Relaxed structures: Pnma NiGe(101) on I4/mmm Sr4P2O(110)

2 cells of NiGe(101) on 1 of Sr4P2O(110), with [010] along [1-10]; the film is strained by +1.6% and −1.0% in the plane and +0.4% along its normal. The learned potential PET-MAD placed the film on the substrate, for up to three pairs of terminations. DFT then relaxed up to 6 Å on each side of the interface, with the rest of the substrate held and the rest of the film rigid, and the same atoms of each slab alone.

The interface (24 Ge, 24 Ni, 7 O, 14 P and 28 Sr atoms), relaxed in r2SCAN+rVV10:
97
Lattice="6.7825 0 0 -3.3913 7.9737 0 0 0 50.4" pbc="T T F"
Sr 1.264 7.965 7.557
O 3.233 7.956 8.851
P 3.565 2.25 9.16
Sr 0.074 2.724 9.185
Sr 3.473 5.25 9.187
P 0.169 5.714 9.168
Sr 1.862 -0.001 10.339
Sr 1.859 7.972 10.814
O -0.016 7.972 12.302
P 0.07 2.173 12.356
Sr 3.347 2.754 12.357
Sr -0.043 5.218 12.357
P 3.462 5.798 12.36
Sr 1.696 0 14
Sr 5.087 0 14
O 0 0 15.696
P 3.391 2.155 15.696
Sr 0 2.791 15.696
Sr 3.391 5.183 15.696
P 0 5.819 15.696
Sr 1.696 0 17.392
Sr 5.087 0 17.392
O 3.391 0 19.087
P 0 2.155 19.087
Sr 3.391 2.791 19.087
Sr 0 5.183 19.087
P 3.391 5.819 19.087
Sr 1.696 0 20.783
Sr 5.087 0 20.783
O 0 0 22.479
P 3.391 2.155 22.479
Sr 0 2.791 22.479
Sr 3.391 5.183 22.479
P 0 5.819 22.479
Sr 1.696 0 24.174
Sr 5.087 0 24.174
P 0.095 2.211 25.756
Sr 3.273 2.866 25.8
Sr -0.059 5.242 25.858
P 3.411 5.865 25.887
O -0.015 7.845 25.902
Sr 5.258 0.236 27.373
Sr 1.836 0.06 27.8
P 3.497 2.312 29.002
Sr 3.538 5.32 29.099
O 6.679 0.148 29.212
P -0.022 5.751 29.305
Sr 0.309 2.684 29.455
Sr 4.797 0.125 30.691
Ge -0.555 5.664 31.681
Ge 3.152 5.289 32.169
Ge 2.953 2.361 32.272
Ni 5.075 3.807 32.563
Ge -0.199 2.008 32.659
Ni 1.166 3.929 32.698
Ni 3.322 7.68 32.928
Ni -0.618 7.849 32.858
Ni 4.591 1.621 34.049
Ge 1.317 7.29 34.145
Ni -0.242 5.525 34.248
Ni 1.44 1.537 34.269
Ni 2.905 5.546 34.438
Ge -2.004 7.107 34.536
Ge 4.73 3.968 34.858
Ge 1.326 3.859 35.014
Ge -0.395 1.829 35.783
Ge 3.079 1.827 35.865
Ge -0.31 6.519 36.505
Ni 4.752 0.26 36.624
Ni -0.407 4.175 36.632
Ni 3.079 4.189 36.646
Ge 3.026 6.547 36.582
Ni 1.339 0.252 36.654
Ni -2.041 5.917 38.127
Ni 1.35 5.917 38.127
Ni -0.345 1.895 38.184
Ni 3.046 1.895 38.184
Ge 1.35 3.578 38.267
Ge 4.741 3.578 38.267
Ge 1.348 0.317 38.943
Ge 4.74 0.317 38.943
Ge -0.346 6.193 39.787
Ge 3.045 6.193 39.787
Ge -0.347 2.91 40.467
Ge 3.045 2.91 40.467
Ni 1.349 4.612 40.472
Ni 4.74 4.612 40.472
Ni 3.043 0.553 40.607
Ni 6.434 0.553 40.607
Ni 1.35 2.239 41.91
Ni 4.741 2.239 41.91
Ni -0.346 6.158 42.078
Ni 3.045 6.158 42.078
Ge -2.042 7.87 42.234
Ge 1.349 7.87 42.234
Ge 1.344 4.481 42.806
Ge 4.735 4.481 42.806

The strained slab of Pnma NiGe(101) alone (24 Ge and 24 Ni atoms), relaxed in r2SCAN+rVV10:
48
Lattice="6.7825 0 0 -3.3913 7.9737 0 0 0 24" pbc="T T F"
Ge 3.052 5.361 6.613
Ge -0.369 5.763 6.61
Ge -0.345 2.084 7.149
Ge 3.025 2.467 7.121
Ni 4.985 3.947 7.323
Ni 1.089 3.957 7.332
Ni 2.998 0.018 7.47
Ni 3.052 7.754 7.476
Ni 1.4 1.605 8.791
Ni 4.655 1.604 8.77
Ge -2.037 7.229 8.944
Ge 1.308 7.242 8.902
Ni -0.354 5.535 8.977
Ni 3.013 5.548 8.956
Ge 1.328 3.928 9.607
Ge 4.726 3.936 9.595
Ge -0.37 1.849 10.411
Ge 3.031 1.856 10.469
Ge -0.359 6.568 11.134
Ge 3.029 6.576 11.144
Ni 1.324 0.284 11.235
Ni 4.726 0.283 11.233
Ni -0.368 4.217 11.277
Ni 3.03 4.232 11.262
Ni -2.05 5.949 12.733
Ni 1.342 5.949 12.733
Ni -0.354 1.927 12.79
Ni 3.038 1.927 12.79
Ge 1.342 3.61 12.873
Ge 4.733 3.61 12.873
Ge 1.34 0.348 13.549
Ge 4.731 0.348 13.549
Ge -0.355 6.224 14.393
Ge 3.037 6.224 14.393
Ge -0.355 2.942 15.073
Ge 3.036 2.942 15.073
Ni 1.34 4.644 15.078
Ni 4.731 4.644 15.078
Ni 3.034 0.585 15.213
Ni 6.426 0.585 15.213
Ni 1.341 2.271 16.516
Ni 4.732 2.271 16.516
Ni -0.354 6.19 16.684
Ni 3.037 6.19 16.684
Ge -2.051 7.901 16.84
Ge 1.341 7.901 16.84
Ge 1.336 4.512 17.412
Ge 4.727 4.512 17.412

The interface (24 Ge, 24 Ni, 7 O, 14 P and 28 Sr atoms), relaxed in r2SCAN+rVV10:
97
Lattice="6.7825 0 0 -3.3913 7.9737 0 0 0 48" pbc="T T F"
Sr 1.264 7.965 6.712
O 3.233 7.956 8.006
P 3.565 2.25 8.315
Sr 0.074 2.724 8.339
Sr 3.473 5.25 8.342
P 0.169 5.714 8.322
Sr 1.862 -0.001 9.494
Sr 1.859 7.972 9.969
P 0.07 2.173 11.511
Sr 3.347 2.754 11.512
Sr -0.043 5.218 11.512
P 3.462 5.798 11.515
O -0.016 7.972 11.457
Sr 1.696 0 13.155
Sr 5.087 0 13.155
O 0 0 14.851
P 3.391 2.155 14.851
Sr 0 2.791 14.851
Sr 3.391 5.183 14.851
P 0 5.819 14.851
Sr 1.696 0 16.546
Sr 5.087 0 16.546
O 3.391 0 18.242
P 0 2.155 18.242
Sr 3.391 2.791 18.242
Sr 0 5.183 18.242
P 3.391 5.819 18.242
Sr 1.696 0 19.938
Sr 5.087 0 19.938
O 0 0 21.633
P 3.391 2.155 21.633
Sr 0 2.791 21.633
Sr 3.391 5.183 21.633
P 0 5.819 21.633
Sr 1.696 0 23.329
Sr 5.087 0 23.329
Sr -0.101 5.193 24.909
P 3.469 5.798 24.924
P 0.025 2.149 24.956
Sr 3.339 2.811 24.986
O -0.014 7.845 25.041
Sr 1.878 7.823 26.517
Sr -1.507 7.939 26.972
P 3.486 2.333 28.089
Sr 0.132 2.727 28.109
O 6.716 0.057 28.313
P 0.095 5.724 28.439
Sr 3.645 5.399 28.534
Sr 4.815 0.18 29.787
Ge 2.707 2.704 30.349
Ni -0.209 5.102 30.767
Ni 1.097 0.947 31.157
Ge -0.27 2.809 31.208
Ni 2.928 4.825 31.27
Ge -0.638 7.16 31.748
Ge 3.183 7.107 31.921
Ni 3.225 1.357 32.17
Ge -2.009 5.065 32.596
Ge 1.263 5.269 32.696
Ge 1.306 1.951 33.375
Ge 4.905 1.96 33.455
Ni 3.059 3.56 33.544
Ni -0.29 3.651 33.509
Ni 1.306 7.551 33.485
Ni -2.013 7.573 33.62
Ni -0.297 1.262 35.036
Ni 3.057 1.296 34.977
Ni -2.013 5.229 35.001
Ni 1.331 5.235 35.03
Ge 3.032 6.901 35.109
Ge -0.331 6.923 35.178
Ge -0.329 3.659 35.833
Ge 3.068 3.671 35.812
Ge 1.376 1.552 36.64
Ge 4.767 1.552 36.64
Ge -2.015 6.253 37.339
Ge 1.376 6.253 37.339
Ni -0.32 7.944 37.386
Ni 3.071 7.944 37.386
Ni 1.373 3.922 37.45
Ni 4.765 3.922 37.45
Ni 1.374 1.66 38.927
Ni 4.765 1.66 38.927
Ni -0.321 5.676 38.922
Ni 3.07 5.676 38.922
Ge -0.321 3.31 39.084
Ge 3.07 3.31 39.084
Ge 3.071 0.051 39.707
Ge 6.463 0.051 39.707
Ge -2.017 5.973 40.75
Ge 1.375 5.973 40.75
Ni 1.374 0.328 41.203
Ni 4.766 0.328 41.203
Ni -0.325 4.312 41.16
Ni 3.066 4.312 41.16
Ge 1.37 2.65 41.331
Ge 4.761 2.65 41.331

The strained slab of Pnma NiGe(101) alone (24 Ge and 24 Ni atoms), relaxed in r2SCAN+rVV10:
48
Lattice="6.7825 0 0 -3.3913 7.9737 0 0 0 24" pbc="T T F"
Ge -0.353 2.675 6.879
Ge 3.038 2.501 6.986
Ni -0.347 4.962 7.019
Ni 1.22 0.93 7.093
Ni 4.869 0.928 7.088
Ni 3.051 4.835 7.052
Ge 3.05 7.165 7.517
Ge -0.344 7.319 7.49
Ge -2.031 5.194 8.52
Ge 1.346 5.202 8.514
Ge 1.334 1.917 9.173
Ge 4.762 1.925 9.165
Ni -0.338 3.589 9.339
Ni 3.041 3.556 9.333
Ni -2.022 7.533 9.328
Ni 1.332 7.54 9.329
Ni -0.346 1.282 10.807
Ni 3.052 1.287 10.795
Ni 1.35 5.232 10.85
Ni -2.045 5.234 10.853
Ge -0.346 6.923 10.934
Ge 3.042 6.925 10.922
Ge -0.345 3.663 11.625
Ge 3.045 3.663 11.621
Ge 1.355 1.565 12.439
Ge 4.747 1.565 12.439
Ge -2.036 6.266 13.139
Ge 1.356 6.266 13.139
Ni 1.353 3.935 13.25
Ni 4.744 3.935 13.25
Ni -0.34 7.957 13.186
Ni 3.051 7.957 13.186
Ni 1.354 1.673 14.726
Ni 4.745 1.673 14.726
Ni -0.341 5.689 14.721
Ni 3.05 5.689 14.721
Ge -0.341 3.323 14.884
Ge 3.05 3.323 14.884
Ge 3.051 0.065 15.507
Ge 6.442 0.065 15.507
Ge -2.037 5.986 16.549
Ge 1.355 5.986 16.549
Ni 1.354 0.341 17.003
Ni 4.745 0.341 17.003
Ni -0.345 4.325 16.959
Ni 3.046 4.325 16.959
Ge 1.35 2.663 17.13
Ge 4.741 2.663 17.13
